Relaxed structures from a DFT study of Si on Hf's site next to interstitial Cu in HfO2 (P21/c)

They can include metastable forms and reference structures, such as a clean host or a free molecule. Learned potentials proposed many of the starting structures, and made any amorphous part.

A periodic cell (CuHf47O96Si, charge +3), relaxed in HSE06:
145
Lattice="-4.2463 10.3485 -5.2284 4.2463 10.3485 5.2284 11.134 -5.1742 -5.2284" pbc="T T T"
Hf 7.77 7.526 -8.924
Si 7.812 2.344 -8.231
O 6.234 6.295 -7.949
O 6.871 3.714 -7.748
O 6.69 9.045 -7.716
O 8.534 6.842 -7.071
O 3.39 6.871 -7.042
O 8.542 1.755 -6.877
Hf 0.192 7.966 -6.828
Hf 5.09 2.788 -6.735
Hf 5.12 7.948 -6.738
Hf 2.241 5.371 -6.299
Hf 7.37 5.36 -6.307
Hf 7.329 10.549 -6.303
Hf 2.264 10.582 -6.322
Hf 7.327 0.121 -6.248
O 9.111 4.292 -6.066
O 9.061 -0.87 -5.997
O 3.923 4.267 -6.002
O 8.998 9.397 -5.989
O 3.941 9.467 -6.033
O -1.269 9.325 -5.932
O 10.707 11.503 -5.568
O 5.766 1.297 -5.371
O 10.89 -3.839 -5.349
O 10.91 1.33 -5.312
O 0.636 6.514 -5.328
O 5.78 6.484 -5.344
O 10.896 6.506 -5.343
O 0.611 11.643 -5.334
O 5.765 11.679 -5.326
O 6.249 3.828 -5.137
O 1.106 9.033 -5.15
O 6.228 9.01 -5.106
O 8.099 6.046 -4.457
O -2.162 11.202 -4.454
O 8.059 0.818 -4.37
O 2.954 6.044 -4.418
O 2.956 11.246 -4.43
O 8.088 11.243 -4.431
Hf 9.806 10.171 -4.174
Hf 9.837 15.221 -4.198
Hf 9.808 -0.232 -4.102
Hf 4.691 4.961 -4.128
Hf 9.811 4.964 -4.14
Hf 4.684 10.145 -4.134
Hf -0.405 10.257 -4.137
Hf 6.919 2.37 -3.701
Hf 12.04 2.359 -3.673
Hf 1.785 7.549 -3.709
Hf 6.911 7.55 -3.707
Hf 12.011 7.555 -3.688
Hf 1.804 12.748 -3.694
Hf 6.899 12.724 -3.697
O -1.914 8.554 -3.45
O 8.659 -1.767 -3.419
O 3.484 3.461 -3.404
O 8.624 3.462 -3.424
O 3.461 8.658 -3.419
O 8.606 8.652 -3.402
O -1.649 13.797 -3.419
O 8.65 13.814 -3.363
O 3.469 13.867 -3.354
O 10.68 11.68 -2.796
O 10.439 1.234 -2.71
O 5.337 1.257 -2.729
O 5.318 6.441 -2.734
O 10.458 6.432 -2.735
O 0.148 6.453 -2.728
O 0.224 11.632 -2.728
O 5.325 11.637 -2.712
O 5.337 16.791 -2.723
O 0.567 9.115 -2.551
O 5.875 -1.238 -2.53
O 0.676 3.923 -2.506
O 5.807 3.927 -2.507
O 10.93 3.914 -2.508
O 5.788 9.102 -2.508
O 10.901 9.115 -2.495
O 0.637 14.27 -2.502
O 5.804 14.276 -2.475
O 2.544 1.637 -1.832
O 7.642 1.743 -1.803
O 12.749 1.687 -1.837
O 2.471 6.909 -1.82
O 7.643 6.861 -1.826
O 12.774 6.893 -1.822
O 7.689 12.01 -1.834
O 2.51 12.104 -1.794
Hf -0.907 2.817 -1.519
Hf 4.237 2.791 -1.549
Hf 9.371 2.807 -1.521
Hf 4.222 7.975 -1.546
Hf 9.339 7.965 -1.54
Hf -0.941 13.136 -1.522
Hf 4.212 13.191 -1.495
O 2.468 17.349 -1.514
Hf -0.786 7.964 -1.431
Hf 1.237 0.233 -1.112
Hf 1.35 5.371 -1.067
Hf 6.456 5.39 -1.081
Hf 11.592 5.379 -1.092
Hf 1.342 10.594 -1.077
Hf 6.453 10.562 -1.097
Hf 1.18 15.676 -1.109
O 13.266 4.247 -0.807
O 3.05 4.284 -0.809
O 8.168 4.295 -0.769
O 8.153 9.433 -0.762
O 3.04 9.49 -0.813
O 2.987 14.742 -0.694
O 4.891 6.51 -0.138
O 10.028 6.495 -0.11
O 4.897 11.693 -0.111
O 0.218 19.35 -0.001
O 0.24 3.839 0.116
O 5.366 3.824 0.109
O 10.493 3.84 0.124
O 0.275 9.017 0.111
O 5.356 9.016 0.091
O 10.501 8.997 0.11
O 0.242 14.191 0.115
O 5.331 14.205 0.147
Cu 2.282 18.204 0.096
O 2.093 6.042 0.792
O 12.372 6.021 0.777
O 7.214 11.222 0.784
O 2.082 11.262 0.791
O 7.202 6.084 0.858
O 1.747 16.755 0.998
Hf 3.793 4.949 1.068
Hf 8.922 4.968 1.079
Hf 3.775 10.14 1.073
Hf 8.922 10.136 1.076
Hf 3.839 15.287 1.133
Hf 11.213 7.507 1.493
Hf 6.001 7.612 1.481
Hf 6.037 12.695 1.534
O 2.618 8.629 1.801
O 7.746 8.645 1.894
O 2.551 13.922 1.858
O 4.55 6.436 2.441
O 4.424 11.625 2.503
O 4.943 9.112 2.678
Hf 3.351 7.943 3.69

A periodic cell (CuHf47O96Si, charge +2, net moment 1 μB), relaxed in HSE06:
145
Lattice="-4.2463 10.3485 -5.2284 4.2463 10.3485 5.2284 11.134 -5.1742 -5.2284" pbc="T T T"
Hf 7.77 7.524 -8.925
Si 7.881 2.316 -8.241
O 6.236 6.293 -7.952
O 6.892 3.705 -7.761
O 6.688 9.047 -7.715
O 8.532 6.851 -7.062
O 3.39 6.87 -7.04
O 8.548 1.746 -6.842
Hf 0.136 7.969 -6.819
Hf 5.112 2.79 -6.747
Hf 5.115 7.951 -6.738
Hf 2.227 5.374 -6.295
Hf 7.376 5.356 -6.312
Hf 7.336 10.55 -6.301
Hf 2.242 10.575 -6.315
Hf 7.327 0.124 -6.248
O 9.061 -0.875 -5.997
O 3.925 4.269 -6.011
O 9.109 4.302 -6.029
O -1.23 9.415 -5.997
O 9.007 9.408 -5.995
O 3.935 9.466 -6.029
O 10.714 11.522 -5.559
O 10.892 -3.84 -5.353
O 5.769 1.303 -5.368
O 10.905 1.333 -5.312
O 0.627 6.517 -5.329
O 5.784 6.487 -5.35
O 10.895 6.506 -5.34
O 0.608 11.647 -5.329
O 5.769 11.678 -5.325
O 6.254 3.829 -5.142
O 1.104 9.026 -5.136
O 6.229 9.013 -5.107
O 8.053 0.809 -4.359
O 8.095 6.046 -4.448
O 2.958 6.05 -4.424
O -2.176 11.199 -4.445
O 2.956 11.244 -4.426
O 8.095 11.242 -4.429
Hf 9.829 10.18 -4.172
Hf 9.853 15.221 -4.2
Hf 9.808 -0.233 -4.104
Hf 4.691 4.963 -4.138
Hf 9.808 4.963 -4.13
Hf 4.682 10.146 -4.133
Hf -0.438 10.208 -4.136
Hf 6.916 2.365 -3.698
Hf 12.034 2.361 -3.677
Hf 1.782 7.549 -3.707
Hf 6.916 7.555 -3.71
Hf 12.012 7.551 -3.691
Hf 1.786 12.738 -3.697
Hf 6.905 12.722 -3.692
O 8.655 -1.767 -3.417
O 3.485 3.472 -3.411
O 8.622 3.455 -3.418
O -1.852 8.553 -3.365
O 3.469 8.654 -3.418
O 8.615 8.655 -3.408
O -1.648 13.796 -3.421
O 8.657 13.814 -3.37
O 3.465 13.861 -3.361
O 10.696 11.678 -2.784
O 10.438 1.233 -2.71
O 5.329 1.259 -2.727
O 5.324 6.442 -2.739
O 10.457 6.434 -2.728
O 0.164 6.46 -2.717
O 0.212 11.622 -2.731
O 5.33 11.635 -2.712
O 5.334 16.786 -2.722
O 5.858 -1.242 -2.52
O 0.657 3.94 -2.508
O 5.808 3.926 -2.513
O 10.926 3.914 -2.5
O 0.6 9.118 -2.536
O 5.795 9.105 -2.508
O 10.906 9.112 -2.492
O 0.642 14.277 -2.502
O 5.802 14.271 -2.472
O 2.522 1.693 -1.829
O 7.635 1.736 -1.798
O 12.745 1.694 -1.836
O 2.484 6.907 -1.817
O 7.645 6.869 -1.826
O 12.773 6.888 -1.82
O 7.696 12.017 -1.833
O 2.504 12.105 -1.796
O 2.474 17.315 -1.659
Hf -0.903 2.812 -1.521
Hf 4.234 2.796 -1.545
Hf 9.367 2.8 -1.517
Hf 4.229 7.977 -1.543
Hf 9.342 7.971 -1.539
Hf -0.93 13.14 -1.522
Hf 4.203 13.201 -1.492
Hf -0.794 7.986 -1.443
Hf 1.268 0.241 -1.126
Hf 1.342 5.38 -1.073
Hf 6.458 5.391 -1.088
Hf 11.594 5.381 -1.084
Hf 1.341 10.593 -1.079
Hf 6.454 10.569 -1.093
Hf 1.195 15.706 -1.11
O 13.271 4.249 -0.804
O 3.05 4.296 -0.813
O 8.172 4.294 -0.778
O 3.046 9.493 -0.815
O 8.162 9.453 -0.777
O 2.98 14.737 -0.702
O 4.894 6.507 -0.14
O 10.029 6.495 -0.108
O 4.895 11.704 -0.116
Cu 2.171 18.245 0.029
O 0.234 19.354 -0.015
O 0.241 3.839 0.118
O 5.364 3.826 0.106
O 10.492 3.838 0.129
O 0.276 9.024 0.117
O 5.362 9.018 0.092
O 10.499 8.997 0.114
O 0.239 14.187 0.113
O 5.31 14.226 0.149
O 2.085 6.044 0.794
O 12.373 6.02 0.784
O 7.206 6.071 0.827
O 7.205 11.232 0.791
O 2.084 11.259 0.791
O 1.774 16.676 1.032
Hf 3.788 4.951 1.066
Hf 8.92 4.963 1.082
Hf 3.785 10.138 1.07
Hf 8.917 10.138 1.078
Hf 3.775 15.328 1.136
Hf 11.201 7.506 1.504
Hf 6.015 7.585 1.497
Hf 6.024 12.724 1.526
O 2.61 8.637 1.797
O 7.755 8.638 1.849
O 2.553 13.898 1.855
O 4.507 6.439 2.434
O 4.428 11.63 2.494
O 4.941 9.115 2.671
Hf 3.351 7.948 3.679

A periodic cell (CuHf47O96Si, charge +1), relaxed in HSE06:
145
Lattice="-4.2463 10.3485 -5.2284 4.2463 10.3485 5.2284 11.134 -5.1742 -5.2284" pbc="T T T"
Hf 7.773 7.524 -8.929
Si 7.974 2.304 -8.285
O 6.232 6.301 -7.955
O 6.928 3.708 -7.785
O 6.686 9.045 -7.716
O 8.535 6.854 -7.062
O 3.394 6.864 -7.039
O 8.571 1.743 -6.842
Hf 5.144 2.794 -6.768
Hf 0.049 7.965 -6.772
Hf 5.109 7.95 -6.74
Hf 7.336 0.138 -6.261
Hf 2.217 5.373 -6.293
Hf 7.386 5.35 -6.322
Hf 7.34 10.545 -6.299
Hf 2.217 10.561 -6.308
O 9.064 -0.878 -6
O 3.938 4.268 -6.024
O 9.114 4.306 -6.001
O 9.016 9.412 -6.001
O -1.198 9.473 -6.031
O 3.928 9.46 -6.022
O 10.728 11.537 -5.545
O 10.892 -3.821 -5.355
O 5.775 1.306 -5.378
O 5.793 6.486 -5.357
O 10.91 1.33 -5.3
O 0.628 6.511 -5.318
O 10.898 6.504 -5.337
O 0.613 11.652 -5.33
O 5.774 11.675 -5.323
O 6.265 3.827 -5.153
O 1.098 9.015 -5.108
O 6.231 9.014 -5.11
O 8.059 0.813 -4.366
O 8.096 6.046 -4.446
O 2.969 6.051 -4.429
O -2.192 11.186 -4.439
O 2.959 11.239 -4.425
O 8.104 11.243 -4.432
Hf 4.695 4.961 -4.151
Hf 9.848 10.185 -4.172
Hf 9.827 15.251 -4.204
Hf 9.807 -0.237 -4.105
Hf 9.806 4.962 -4.121
Hf -0.478 10.138 -4.126
Hf 4.68 10.143 -4.134
Hf 6.914 2.358 -3.7
Hf 12.03 2.357 -3.677
Hf 1.784 7.542 -3.7
Hf 12.018 7.546 -3.693
Hf 6.923 7.556 -3.715
Hf 1.771 12.722 -3.702
Hf 6.911 12.721 -3.691
O 8.64 -1.759 -3.41
O 8.617 3.45 -3.413
O 3.491 3.476 -3.418
O 3.48 8.648 -3.417
O 8.621 8.66 -3.411
O -1.643 13.792 -3.426
O 8.662 13.82 -3.376
O 3.463 13.853 -3.367
O -1.762 8.558 -3.293
O 10.742 11.678 -2.803
O 10.437 1.228 -2.706
O 5.325 1.256 -2.733
O 5.333 6.44 -2.746
O 10.455 6.437 -2.724
O 0.19 6.459 -2.696
O 0.202 11.605 -2.735
O 5.34 11.631 -2.714
O 5.328 16.775 -2.711
O 5.827 -1.257 -2.498
O 0.652 3.946 -2.505
O 5.813 3.92 -2.521
O 10.916 3.911 -2.493
O 0.646 9.111 -2.509
O 5.805 9.106 -2.512
O 10.909 9.112 -2.488
O 0.648 14.28 -2.499
O 5.804 14.262 -2.472
O 2.511 1.735 -1.826
O 7.63 1.719 -1.8
O 12.744 1.693 -1.836
O 2.506 6.898 -1.812
O 7.65 6.872 -1.834
O 12.771 6.885 -1.817
O 7.716 12.016 -1.841
O 2.503 12.098 -1.801
O 2.506 17.245 -1.769
Hf -0.898 2.811 -1.525
Hf 4.238 2.796 -1.541
Hf 9.359 2.792 -1.514
Hf 4.24 7.978 -1.543
Hf 9.343 7.979 -1.537
Hf -0.917 13.14 -1.524
Hf 4.201 13.203 -1.492
Hf -0.782 7.998 -1.435
Hf 1.296 0.248 -1.136
Hf 1.344 5.38 -1.073
Hf 6.463 5.388 -1.098
Hf 11.578 5.388 -1.082
Hf 1.345 10.591 -1.08
Hf 6.46 10.575 -1.094
Hf 1.224 15.73 -1.105
O 13.235 4.248 -0.805
O 3.056 4.3 -0.813
O 8.174 4.288 -0.786
O 3.054 9.491 -0.815
O 8.164 9.458 -0.779
O 2.983 14.718 -0.71
O 4.898 6.502 -0.144
O 10.014 6.503 -0.102
O 4.894 11.705 -0.121
Cu 1.764 18.295 -0.076
O 0.168 19.423 -0.058
O 0.246 3.845 0.122
O 5.368 3.828 0.104
O 10.485 3.838 0.135
O 0.282 9.029 0.134
O 5.369 9.019 0.083
O 10.497 9.006 0.121
O 0.241 14.184 0.114
O 5.312 14.23 0.142
O 2.088 6.045 0.799
O 12.353 6.035 0.787
O 7.212 6.064 0.792
O 7.202 11.239 0.793
O 2.089 11.254 0.792
Hf 3.792 4.952 1.069
Hf 8.916 4.961 1.089
Hf 3.796 10.137 1.066
Hf 8.909 10.131 1.087
Hf 3.726 15.365 1.138
O 1.869 16.582 1.064
Hf 11.169 7.517 1.525
Hf 6.023 7.563 1.494
Hf 6.017 12.747 1.518
O 2.605 8.642 1.796
O 7.748 8.636 1.832
O 2.564 13.867 1.848
O 4.484 6.443 2.433
O 4.435 11.628 2.487
O 4.946 9.113 2.659
Hf 3.34 7.958 3.667

A periodic cell (CuHf47O96Si, charge +3), relaxed in DD-r2SCAN (22% exact exchange):
145
Lattice="-4.2408 10.328 -5.2028 4.2408 10.328 5.2028 11.0645 -5.164 -5.2028" pbc="T T T"
Hf 7.705 7.516 -8.881
Si 7.753 2.347 -8.192
O 6.173 6.284 -7.905
O 6.821 3.715 -7.715
O 6.642 9.033 -7.684
O 8.458 6.848 -7.02
O 3.338 6.882 -6.991
O 8.473 1.767 -6.835
Hf 0.174 7.951 -6.799
Hf 5.048 2.782 -6.704
Hf 5.078 7.93 -6.707
Hf 7.314 5.348 -6.277
Hf 2.209 5.359 -6.27
Hf 7.275 10.527 -6.273
Hf 2.234 10.56 -6.293
Hf 7.276 0.122 -6.221
O 9.062 4.301 -6.05
O 9.017 -0.844 -5.985
O 3.901 4.28 -5.992
O 8.95 9.398 -5.976
O 3.919 9.469 -6.022
O -1.278 9.308 -5.907
O 10.642 11.487 -5.53
O 10.816 -3.831 -5.319
O 5.72 1.299 -5.345
O 10.836 1.33 -5.281
O 0.609 6.507 -5.3
O 5.73 6.475 -5.314
O 10.821 6.497 -5.312
O 0.586 11.622 -5.306
O 5.716 11.66 -5.296
O 6.21 3.82 -5.117
O 1.091 9.016 -5.129
O 6.19 8.992 -5.086
O 2.912 6.015 -4.381
O 8.034 6.017 -4.419
O -2.175 11.166 -4.418
O 2.916 11.205 -4.393
O 8.024 11.204 -4.392
O 7.996 0.801 -4.333
Hf 9.749 10.156 -4.151
Hf 9.782 15.194 -4.174
Hf 9.752 -0.225 -4.082
Hf 4.657 4.956 -4.108
Hf 9.753 4.959 -4.119
Hf 4.651 10.129 -4.114
Hf -0.419 10.234 -4.112
Hf 6.874 2.37 -3.685
Hf 11.971 2.36 -3.656
Hf 1.765 7.54 -3.692
Hf 6.866 7.54 -3.69
Hf 11.94 7.545 -3.671
Hf 1.781 12.725 -3.678
Hf 6.852 12.703 -3.679
O 8.625 -1.782 -3.423
O 3.47 3.438 -3.405
O 8.588 3.436 -3.426
O -1.903 8.533 -3.438
O 3.449 8.622 -3.42
O 8.569 8.617 -3.403
O -1.637 13.753 -3.42
O 3.455 13.821 -3.356
O 8.609 13.769 -3.364
O 10.621 11.664 -2.782
O 10.377 1.232 -2.692
O 5.298 1.254 -2.715
O 0.134 6.441 -2.711
O 5.279 6.427 -2.717
O 10.394 6.42 -2.717
O 0.208 11.606 -2.71
O 5.284 11.612 -2.695
O 5.301 16.755 -2.709
O 5.846 -1.233 -2.524
O 0.671 3.92 -2.5
O 5.779 3.921 -2.501
O 10.877 3.911 -2.5
O 0.567 9.097 -2.541
O 5.76 9.086 -2.5
O 10.847 9.104 -2.488
O 0.634 14.244 -2.497
O 5.775 14.249 -2.469
O 2.517 1.648 -1.81
O 12.671 1.705 -1.811
O 7.586 1.761 -1.778
O 2.44 6.917 -1.794
O 7.588 6.869 -1.801
O 12.692 6.902 -1.795
O 7.633 12.006 -1.809
O 2.478 12.1 -1.77
Hf -0.904 2.81 -1.511
Hf 4.215 2.784 -1.541
Hf 9.324 2.799 -1.514
Hf 9.293 7.948 -1.532
Hf 4.199 7.957 -1.537
Hf -0.937 13.109 -1.514
Hf 4.188 13.162 -1.489
O 2.446 17.325 -1.513
Hf -0.784 7.949 -1.423
Hf 1.229 0.232 -1.106
Hf 1.338 5.359 -1.064
Hf 6.421 5.377 -1.079
Hf 11.534 5.366 -1.087
Hf 6.416 10.54 -1.092
Hf 1.331 10.572 -1.073
Hf 1.175 15.646 -1.108
O 3.047 4.295 -0.823
O 8.14 4.307 -0.784
O 13.221 4.264 -0.822
O 8.124 9.434 -0.776
O 3.038 9.492 -0.826
O 2.98 14.727 -0.706
O 4.862 6.499 -0.133
O 9.975 6.485 -0.107
O 4.867 11.675 -0.106
O 0.23 19.302 0.005
O 0.246 3.83 0.11
O 5.347 3.816 0.103
O 10.45 3.832 0.117
O 0.282 9 0.107
O 5.337 8.998 0.087
O 10.457 8.979 0.103
O 0.249 14.164 0.11
O 5.309 14.181 0.14
Cu 2.272 18.17 0.09
O 2.072 6.013 0.804
O 12.302 5.989 0.792
O 2.062 11.224 0.804
O 7.168 11.186 0.794
O 7.16 6.057 0.866
O 1.752 16.721 0.992
Hf 3.779 4.944 1.061
Hf 8.884 4.961 1.072
Hf 3.763 10.124 1.068
Hf 8.884 10.122 1.068
Hf 3.821 15.266 1.124
Hf 11.164 7.496 1.482
Hf 5.977 7.598 1.474
Hf 6.009 12.677 1.523
O 2.626 8.595 1.774
O 2.552 13.884 1.835
O 7.723 8.619 1.871
O 4.527 6.426 2.433
O 4.403 11.604 2.494
O 4.933 9.098 2.664
Hf 3.349 7.926 3.673

A periodic cell (CuHf47O96Si, charge +2, net moment 1 μB), relaxed in DD-r2SCAN (22% exact exchange):
145
Lattice="-4.2408 10.328 -5.2028 4.2408 10.328 5.2028 11.0645 -5.164 -5.2028" pbc="T T T"
Hf 7.706 7.513 -8.883
Si 7.821 2.315 -8.197
O 6.176 6.281 -7.908
O 6.841 3.702 -7.727
O 6.64 9.033 -7.683
O 3.34 6.877 -6.989
O 8.456 6.855 -7.012
O 8.478 1.759 -6.796
Hf 0.118 7.951 -6.788
Hf 5.07 2.782 -6.716
Hf 5.074 7.931 -6.708
Hf 7.321 5.342 -6.282
Hf 2.196 5.36 -6.266
Hf 7.282 10.525 -6.271
Hf 2.212 10.55 -6.287
Hf 7.276 0.122 -6.22
O 9.016 -0.851 -5.986
O 3.903 4.28 -6
O 9.061 4.311 -6.014
O -1.238 9.398 -5.973
O 8.96 9.407 -5.982
O 3.914 9.465 -6.019
O 10.651 11.505 -5.522
O 10.818 -3.833 -5.323
O 5.723 1.303 -5.34
O 10.831 1.331 -5.281
O 0.601 6.508 -5.301
O 5.736 6.476 -5.32
O 10.821 6.495 -5.31
O 0.584 11.625 -5.302
O 5.721 11.656 -5.294
O 6.215 3.819 -5.122
O 1.09 9.006 -5.116
O 6.191 8.993 -5.087
O 2.917 6.019 -4.386
O 8.03 6.014 -4.409
O -2.19 11.161 -4.409
O 2.916 11.201 -4.39
O 8.032 11.202 -4.39
O 7.99 0.788 -4.322
Hf 9.797 15.192 -4.177
Hf 9.752 -0.228 -4.085
Hf 4.658 4.956 -4.118
Hf 9.751 4.956 -4.109
Hf 4.649 10.127 -4.113
Hf -0.45 10.184 -4.112
Hf 9.772 10.163 -4.149
Hf 6.871 2.363 -3.683
Hf 11.966 2.359 -3.66
Hf 1.762 7.537 -3.691
Hf 6.871 7.543 -3.693
Hf 11.941 7.539 -3.675
Hf 1.764 12.713 -3.682
Hf 6.858 12.699 -3.675
O 8.621 -1.784 -3.421
O 3.472 3.446 -3.413
O 8.586 3.427 -3.421
O -1.845 8.53 -3.355
O 3.457 8.616 -3.419
O 8.579 8.618 -3.409
O -1.636 13.75 -3.422
O 3.451 13.813 -3.363
O 8.616 13.767 -3.371
O 10.637 11.659 -2.768
O 10.376 1.229 -2.692
O 5.29 1.254 -2.712
O 0.15 6.446 -2.7
O 5.285 6.426 -2.722
O 10.393 6.42 -2.711
O 0.196 11.595 -2.714
O 5.288 11.609 -2.695
O 5.298 16.747 -2.707
O 5.828 -1.239 -2.514
O 0.653 3.934 -2.501
O 5.78 3.918 -2.507
O 10.874 3.908 -2.493
O 0.599 9.098 -2.528
O 5.767 9.087 -2.501
O 10.852 9.098 -2.485
O 0.638 14.249 -2.497
O 5.773 14.243 -2.466
O 2.494 1.705 -1.806
O 12.668 1.709 -1.81
O 7.58 1.752 -1.774
O 2.453 6.913 -1.791
O 7.589 6.875 -1.802
O 12.692 6.895 -1.793
O 7.64 12.011 -1.808
O 2.472 12.098 -1.773
O 2.451 17.288 -1.651
Hf -0.9 2.803 -1.513
Hf 4.213 2.787 -1.538
Hf 9.32 2.79 -1.511
Hf 4.206 7.957 -1.535
Hf 9.295 7.951 -1.531
Hf -0.927 13.11 -1.515
Hf 4.18 13.169 -1.487
Hf -0.791 7.968 -1.434
Hf 1.26 0.238 -1.121
Hf 1.331 5.366 -1.07
Hf 6.424 5.376 -1.086
Hf 11.535 5.366 -1.08
Hf 6.417 10.544 -1.089
Hf 1.331 10.569 -1.075
Hf 1.189 15.673 -1.11
O 3.047 4.305 -0.828
O 8.145 4.303 -0.794
O 13.224 4.263 -0.819
O 3.044 9.493 -0.829
O 8.134 9.452 -0.791
O 2.972 14.72 -0.714
O 4.864 6.494 -0.136
O 9.975 6.484 -0.105
O 4.865 11.683 -0.112
Cu 2.156 18.21 0.025
O 0.244 19.308 -0.012
O 0.248 3.828 0.111
O 5.346 3.816 0.099
O 10.449 3.827 0.122
O 0.283 9.004 0.113
O 5.343 8.998 0.086
O 10.454 8.976 0.108
O 0.246 14.158 0.107
O 5.289 14.198 0.141
O 2.065 6.012 0.806
O 7.163 6.041 0.834
O 12.303 5.987 0.798
O 2.065 11.219 0.803
O 7.159 11.192 0.802
O 1.776 16.64 1.032
Hf 3.775 4.944 1.059
Hf 8.882 4.955 1.075
Hf 3.772 10.121 1.065
Hf 8.878 10.122 1.071
Hf 3.755 15.305 1.127
Hf 11.152 7.493 1.494
Hf 5.991 7.569 1.487
Hf 5.996 12.704 1.515
O 2.619 8.6 1.77
O 7.733 8.607 1.824
O 2.556 13.856 1.83
O 4.486 6.425 2.426
O 4.408 11.606 2.484
O 4.932 9.098 2.657
Hf 3.349 7.929 3.662

A periodic cell (CuHf47O96Si, charge +1), relaxed in DD-r2SCAN (22% exact exchange):
145
Lattice="-4.2408 10.328 -5.2028 4.2408 10.328 5.2028 11.0645 -5.164 -5.2028" pbc="T T T"
Hf 7.709 7.514 -8.888
Si 7.909 2.303 -8.244
O 6.172 6.29 -7.912
O 6.876 3.707 -7.754
O 6.639 9.032 -7.685
O 3.344 6.872 -6.989
O 8.458 6.86 -7.012
O 8.496 1.758 -6.797
Hf 5.101 2.786 -6.738
Hf 0.032 7.947 -6.742
Hf 5.068 7.931 -6.711
Hf 7.331 5.337 -6.294
Hf 2.187 5.359 -6.265
Hf 2.188 10.538 -6.28
Hf 7.286 10.522 -6.27
Hf 7.284 0.137 -6.234
O 9.019 -0.852 -5.991
O 3.915 4.279 -6.014
O 9.066 4.317 -5.992
O 8.97 9.413 -5.99
O -1.204 9.46 -6.012
O 3.906 9.46 -6.013
O 10.663 11.522 -5.509
O 5.727 1.306 -5.35
O 10.818 -3.813 -5.326
O 10.835 1.329 -5.271
O 0.604 6.5 -5.29
O 5.744 6.476 -5.328
O 10.823 6.494 -5.308
O 0.588 11.63 -5.303
O 5.725 11.655 -5.294
O 6.226 3.818 -5.134
O 1.085 8.996 -5.09
O 6.193 8.994 -5.092
O 2.928 6.02 -4.392
O 8.03 6.014 -4.408
O -2.206 11.147 -4.403
O 2.919 11.198 -4.389
O 8.041 11.204 -4.395
O 7.995 0.793 -4.331
Hf 9.771 15.223 -4.182
Hf 9.75 -0.231 -4.087
Hf 4.662 4.954 -4.132
Hf 9.748 4.955 -4.103
Hf -0.487 10.119 -4.107
Hf 4.647 10.126 -4.115
Hf 9.79 10.169 -4.15
Hf 6.869 2.357 -3.686
Hf 11.961 2.356 -3.661
Hf 1.764 7.53 -3.684
Hf 6.877 7.544 -3.699
Hf 11.947 7.536 -3.677
Hf 1.749 12.699 -3.686
Hf 6.864 12.699 -3.675
O 8.605 -1.775 -3.415
O 3.478 3.45 -3.42
O 8.581 3.422 -3.418
O 3.467 8.611 -3.419
O 8.584 8.624 -3.413
O -1.63 13.746 -3.428
O 3.449 13.807 -3.37
O 8.62 13.774 -3.378
O -1.756 8.529 -3.29
O 10.676 11.661 -2.786
O 10.374 1.224 -2.69
O 5.287 1.251 -2.718
O 0.176 6.444 -2.68
O 5.293 6.424 -2.73
O 10.39 6.423 -2.708
O 0.186 11.578 -2.719
O 5.297 11.606 -2.698
O 5.29 16.738 -2.697
O 5.797 -1.253 -2.493
O 0.649 3.939 -2.499
O 5.784 3.913 -2.516
O 10.862 3.906 -2.488
O 0.642 9.092 -2.504
O 5.776 9.09 -2.506
O 10.855 9.098 -2.483
O 5.775 14.235 -2.468
O 0.645 14.253 -2.494
O 2.481 1.749 -1.802
O 7.575 1.735 -1.777
O 12.666 1.709 -1.811
O 2.474 6.905 -1.787
O 7.593 6.879 -1.81
O 12.688 6.893 -1.792
O 7.659 12.01 -1.817
O 2.471 12.092 -1.779
O 2.482 17.224 -1.751
Hf -0.896 2.802 -1.518
Hf 4.216 2.787 -1.535
Hf 9.311 2.783 -1.509
Hf 4.216 7.959 -1.537
Hf 9.296 7.96 -1.531
Hf -0.914 13.111 -1.518
Hf 4.178 13.172 -1.487
Hf -0.78 7.979 -1.429
Hf 1.287 0.244 -1.131
Hf 1.333 5.367 -1.071
Hf 6.427 5.374 -1.096
Hf 11.517 5.375 -1.078
Hf 1.334 10.566 -1.078
Hf 6.423 10.55 -1.09
Hf 1.217 15.697 -1.103
O 3.054 4.311 -0.828
O 8.146 4.299 -0.803
O 13.184 4.262 -0.822
O 3.051 9.492 -0.831
O 8.135 9.458 -0.793
O 2.976 14.702 -0.722
O 4.868 6.491 -0.14
O 9.958 6.493 -0.1
O 4.864 11.683 -0.117
Cu 1.757 18.254 -0.066
O 0.174 19.381 -0.056
O 0.252 3.836 0.114
O 5.35 3.818 0.096
O 10.441 3.828 0.127
O 0.288 9.009 0.127
O 5.349 8.999 0.077
O 10.453 8.986 0.113
O 0.247 14.156 0.108
O 5.293 14.2 0.134
O 2.068 6.014 0.81
O 7.167 6.034 0.801
O 12.281 6.004 0.798
O 2.069 11.213 0.803
O 7.156 11.198 0.805
Hf 3.779 4.946 1.062
Hf 8.878 4.954 1.081
Hf 3.783 10.12 1.06
Hf 8.871 10.115 1.08
Hf 3.71 15.338 1.13
O 1.862 16.538 1.069
Hf 5.998 7.55 1.484
Hf 11.118 7.505 1.515
Hf 5.99 12.726 1.509
O 2.613 8.606 1.769
O 7.729 8.602 1.805
O 2.571 13.822 1.82
O 4.464 6.429 2.425
O 4.415 11.603 2.478
O 4.937 9.096 2.644
Hf 3.337 7.941 3.65
